Relaxed crystal structures

Li4Ta3NbO12 (R3), relaxed in r2SCAN:
{"group": "R3", "cell": {"a": 5.136, "c": 27.638}, "sites": [["Li", "3a", 0, 0, 0], ["Li", "3a", 0, 0, 0.2489], ["Li", "3a", 0, 0, 0.4987], ["Li", "3a", 0, 0, 0.7482], ["Ta", "3a", 0, 0, 0.1405], ["Ta", "3a", 0, 0, 0.3905], ["Ta", "3a", 0, 0, 0.8904], ["Nb", "3a", 0, 0, 0.6402], ["O", "9b", 0.0459, 0.7025, 0.3567], ["O", "9b", 0.0469, 0.3439, 0.1067], ["O", "9b", 0.0469, 0.3436, 0.6066], ["O", "9b", 0.0471, 0.703, 0.8567]]}
